Relaxed surfaces of CaPd2Au4 (I4/mmm)

Miller indices refer to the conventional cell with roughly a = 7.0 Å, c = 5.5 Å. A slab's termination, or an adsorbate's site, needn't be the most stable one. Unless it was free, the lattice is the bulk crystal's, which may come from another functional.

A (112) slab (16 Au, 4 Ca and 8 Pd atoms), relaxed in r2SCAN:
28
Lattice="5.5958 0 0 0 9.805 0 0 0 24.0082" pbc="T T F"
Au 5.326 0 7.771
Au 1.442 2.035 8.431
Au 1.442 7.77 8.431
Pd 4.283 2.406 8.536
Pd 4.283 7.399 8.536
Ca 1.02 4.902 8.6
Au 3.039 0 9.377
Au 3.792 4.902 9.716
Ca 5.593 0 10.781
Pd 2.807 2.498 10.814
Pd 2.807 7.307 10.814
Au 0 2.981 10.86
Au 0 6.824 10.86
Au 1.737 4.902 11.828
Au 2.558 0 12.18
Au 4.295 1.922 13.148
Au 4.295 7.883 13.148
Pd 1.488 2.404 13.195
Ca 4.298 4.902 13.227
Pd 1.488 7.401 13.195
Au 0.503 0 14.292
Au 1.256 4.902 14.631
Ca 3.275 0 15.408
Pd 0.012 2.497 15.472
Pd 0.012 7.308 15.472
Au 2.854 2.868 15.577
Au 2.854 6.937 15.577
Au 4.565 4.902 16.237

A (112) slab with O added as an adsorbate (16 Au, 4 Ca, 1 O and 8 Pd atoms), relaxed in r2SCAN with the first 15 atoms held:
29
Lattice="5.5958 0 0 0 9.805 0 0 0 24.0082" pbc="T T F"
Au 5.326 0 6.521
Au 1.442 2.035 7.181
Au 1.442 7.77 7.181
Pd 4.283 2.406 7.286
Pd 4.283 7.399 7.286
Ca 1.02 4.902 7.35
Au 3.039 0 8.127
Au 3.792 4.902 8.466
Ca 5.593 0 9.531
Pd 2.807 2.498 9.564
Au 0 2.981 9.61
Au 0 6.824 9.61
Pd 2.807 7.307 9.564
Au 1.737 4.902 10.578
Au 2.558 0 10.93
Au 4.283 1.926 11.908
Pd 1.472 2.409 11.915
Au 4.295 7.906 11.904
Ca 4.299 4.931 11.979
Pd 1.476 7.372 11.951
Au 0.534 0.014 12.996
Au 1.292 4.93 13.385
Pd 0.047 2.491 14.205
Ca 3.325 0.019 14.337
Au 2.869 2.901 14.285
Pd 5.583 7.329 14.293
Au 2.685 6.903 14.449
Au 4.596 4.872 14.962
O 4.074 8.133 15.389

A (112) slab with O added as an adsorbate (16 Au, 4 Ca, 1 O and 8 Pd atoms), relaxed in r2SCAN with the first 15 atoms held:
29
Lattice="5.5958 0 0 0 9.805 0 0 0 24.0082" pbc="T T F"
Au 5.326 0 6.521
Au 1.442 2.035 7.181
Au 1.442 7.77 7.181
Pd 4.283 2.406 7.286
Pd 4.283 7.399 7.286
Ca 1.02 4.902 7.35
Au 3.039 0 8.127
Au 3.792 4.902 8.466
Ca 5.593 0 9.531
Pd 2.807 2.498 9.564
Au 0 2.981 9.61
Au 0 6.824 9.61
Pd 2.807 7.307 9.564
Au 1.737 4.902 10.578
Au 2.558 0 10.93
Au 4.321 1.916 11.921
Pd 1.466 2.432 11.94
Ca 4.323 4.931 11.939
Pd 1.479 7.358 11.9
Au 4.309 7.927 11.916
Au 0.751 9.725 13.035
Au 1.258 4.928 13.393
Au 2.942 2.924 14.208
Pd 0.05 7.297 14.229
Pd 0.132 2.583 14.345
Au 2.87 7.001 14.271
Ca 3.519 0.067 14.533
O 5.551 0.64 14.892
Au 4.559 4.967 14.957
